Relaxed point defects in Dy5Lu3Ir2In2 (F-43m)

Each is one defect in a periodic cell, named by the atoms that it adds and removes. Nearby atoms may have rearranged, and its site needn't be the most stable one. Unless it was free, the lattice is the bulk crystal's, which may come from another functional.

One Dy vacancy (Dy19In8Ir8Lu12), relaxed in PBEsol:
47
Lattice="6.6756 0 6.6756 0 -6.6756 -6.6756 26.7024 0 0" pbc="T T T"
Lu 9.237 -6.674 -6.589
Lu 3.844 -6.552 -6.543
Dy 14.672 -5.355 -5.317
Ir 11.885 -5.202 -5.194
In 4.517 -4.387 -4.343
Lu 20.068 -6.634 -4.154
Dy 23.411 -5.885 -3.385
Dy 12.602 -3.317 -3.303
Dy 25.974 -3.345 -3.328
Dy 9.994 -5.841 -3.238
Dy 7.51 -3.357 -3.238
Lu 26.801 -6.577 -2.833
In 15.571 -4.455 -2.188
In 2.303 -4.373 -2.171
In 4.505 -2.17 -2.061
Ir 21.487 -5.216 -1.478
Ir 11.916 -1.435 -1.39
Dy 5.365 -5.39 -1.322
Dy 18.712 -5.323 -1.32
Ir 8.163 -5.189 -1.169
Dy 23.357 -3.346 -0.78
Dy 10.054 -3.297 -0.671
Lu 29.159 -6.66 -0.06
Lu 26.718 -4.219 -0.06
Lu 24.228 -6.666 -0.021
Lu 20.037 -2.475 -0.021
Lu 13.353 -4.115 0.087
Lu 6.799 -2.831 0.132
Dy 16.72 -3.307 0.78
Dy 30.053 -3.325 0.846
Dy 25.368 -1.335 1.254
Dy 12.056 -1.295 1.436
Ir 32.113 -5.214 1.456
Ir 14.825 -1.466 1.482
Ir 28.164 -1.265 1.456
In 24.496 -4.439 2.212
In 22.263 -2.206 2.212
In 8.964 -2.159 2.333
Lu 6.62 -0.055 2.415
Dy 27.493 -3.292 3.291
Dy 30.033 -0.728 3.347
Dy 16.71 -0.75 3.373
Lu 13.347 -0.005 4.347
In 24.522 -2.18 4.422
Ir 31.919 -1.459 5.189
Dy 7.961 -1.31 5.353
Dy 21.379 -1.315 5.356

One Lu vacancy (Dy20In8Ir8Lu11), relaxed in PBEsol:
47
Lattice="6.6756 0 6.6756 0 -6.6756 -6.6756 26.7024 0 0" pbc="T T T"
Dy 14.674 -5.33 -5.325
Ir 11.88 -5.231 -5.212
In 4.476 -4.481 -4.468
Lu 20.008 -6.675 -4.174
Lu 6.711 -6.672 -4.13
Dy 23.357 -5.894 -3.361
Dy 10.044 -5.927 -3.287
Dy 20.776 -3.367 -3.309
Dy 25.994 -3.348 -3.328
Lu 26.716 -6.675 -2.566
In 15.57 -4.461 -2.215
In 2.239 -4.442 -2.233
In 4.476 -2.208 -2.194
Ir 8.02 -5.157 -1.519
Ir 21.498 -5.246 -1.43
Ir 11.88 -1.464 -1.445
Dy 5.294 -5.354 -1.321
Dy 18.698 -5.353 -1.322
Dy 14.674 -1.351 -1.345
Dy 23.357 -3.315 -0.782
Dy 10.044 -3.389 -0.748
Lu 24.161 -6.66 -0.015
Lu 29.128 -6.652 -0.023
Lu 13.344 -4.21 0.012
Lu 26.716 -4.109 -0.001
Lu 6.711 -2.545 -0.003
Lu 20.008 -2.502 -0.001
Lu 9.203 -0.024 0.024
Dy 16.686 -3.342 0.765
Dy 30.065 -3.302 0.76
Dy 8.077 -5.4 1.272
Dy 12.033 -1.343 1.343
Dy 25.311 -1.305 1.305
Ir 14.828 -1.425 1.425
Ir 31.971 -5.193 1.461
Ir 28.038 -1.521 1.521
In 24.479 -4.449 2.219
In 8.918 -2.244 2.244
In 22.245 -2.21 2.21
Dy 14.125 -3.308 3.308
Dy 19.269 -3.335 3.335
Dy 16.686 -0.765 3.342
Dy 30.065 -0.76 3.302
Lu 13.344 -0.012 4.21
In 24.479 -2.219 4.449
Ir 31.971 -1.461 5.193
Dy 8.077 -1.272 5.4

One Ir vacancy (Dy20In8Ir7Lu12), relaxed in PBEsol:
47
Lattice="6.6756 0 6.6756 0 -6.6756 -6.6756 26.7024 0 0" pbc="T T T"
Lu 9.097 -6.63 -6.604
Dy 1.354 -5.322 -5.317
Ir 11.921 -5.245 -5.245
In 17.801 -4.465 -4.453
Lu 20.095 -6.608 -4.267
Dy 10.018 -5.865 -3.331
Dy 23.376 -5.905 -3.33
Dy 7.486 -3.334 -3.331
Dy 25.926 -3.338 -3.337
Lu 13.356 -6.67 -2.527
Lu 26.706 -6.672 -2.506
In 15.565 -4.462 -2.216
In 2.235 -4.441 -2.22
In 17.791 -2.236 -2.21
Ir 21.425 -5.277 -1.475
Ir 8.154 -5.198 -1.395
Ir 25.258 -1.444 -1.442
Dy 18.674 -5.364 -1.346
Dy 5.351 -5.328 -1.331
Dy 14.663 -1.353 -1.346
Dy 10.017 -3.334 -0.805
Dy 23.359 -3.343 -0.787
Lu 10.831 -6.66 -0.001
Lu 26.701 -4.138 -0.021
Lu 6.691 -2.52 -0.001
Lu 20.018 -2.518 0.004
Lu 17.508 -0.009 0.004
Lu 13.397 -4.254 0.072
Dy 16.7 -3.327 0.794
Dy 30.039 -3.339 0.781
Dy 21.36 -5.342 1.324
Dy 12.009 -1.342 1.327
Dy 25.372 -1.33 1.339
Ir 31.942 -5.224 1.445
Ir 14.782 -1.43 1.43
Ir 28.154 -1.435 1.445
In 11.145 -4.436 2.223
In 8.915 -2.207 2.223
In 22.237 -2.226 2.223
Lu 6.661 -0.015 2.545
Dy 19.221 -3.349 3.32
Dy 27.472 -3.327 3.346
Dy 16.678 -0.806 3.32
Dy 30.04 -0.777 3.338
In 11.149 -2.202 4.446
Dy 8.023 -1.325 5.345
Lu 29.24 -0.002 6.654

One In vacancy (Dy20In7Ir8Lu12), relaxed in PBEsol:
47
Lattice="6.6756 0 6.6756 0 -6.6756 -6.6756 26.7024 0 0" pbc="T T T"
Dy 1.331 -5.345 -5.337
Ir 11.913 -5.244 -5.2
In 4.444 -4.447 -4.439
Lu 20.033 -6.669 -4.156
Dy 10.001 -5.862 -3.342
Dy 23.365 -5.895 -3.344
Dy 7.49 -3.35 -3.342
Dy 12.581 -3.338 -3.327
Lu 13.355 -6.672 -2.516
In 15.569 -4.458 -2.203
In 2.242 -4.434 -2.242
In 17.806 -2.22 -2.218
Dy 5.343 -5.365 -1.355
Ir 8.125 -5.226 -1.437
Ir 21.471 -5.231 -1.446
Ir 11.903 -1.448 -1.43
Dy 18.689 -5.345 -1.315
Dy 14.682 -1.338 -1.315
Dy 10.015 -3.336 -0.76
Dy 23.361 -3.341 -0.778
Lu 24.195 -6.672 0.002
Lu 29.206 -6.659 -0.021
Lu 13.326 -4.185 0.018
Lu 26.719 -4.172 -0.021
Lu 6.671 -2.526 0
Lu 20.03 -2.508 0.002
Lu 4.15 -0.005 0
Lu 9.166 -0.025 0.018
Dy 16.682 -3.345 0.788
Dy 30.035 -3.343 0.804
Dy 21.37 -5.332 1.339
Dy 12.006 -1.345 1.328
Dy 25.375 -1.328 1.325
Ir 31.934 -5.211 1.42
Ir 28.167 -1.444 1.42
Ir 14.782 -1.438 1.475
In 24.488 -4.451 2.223
In 8.905 -2.231 2.237
In 22.251 -2.215 2.223
Lu 6.66 -0.016 2.478
Dy 27.483 -3.338 3.331
Dy 32.605 -3.339 3.329
Dy 16.689 -0.77 3.349
Dy 30.039 -0.773 3.329
Lu 26.702 0 4.167
Ir 31.932 -1.446 5.22
Dy 7.986 -1.333 5.32
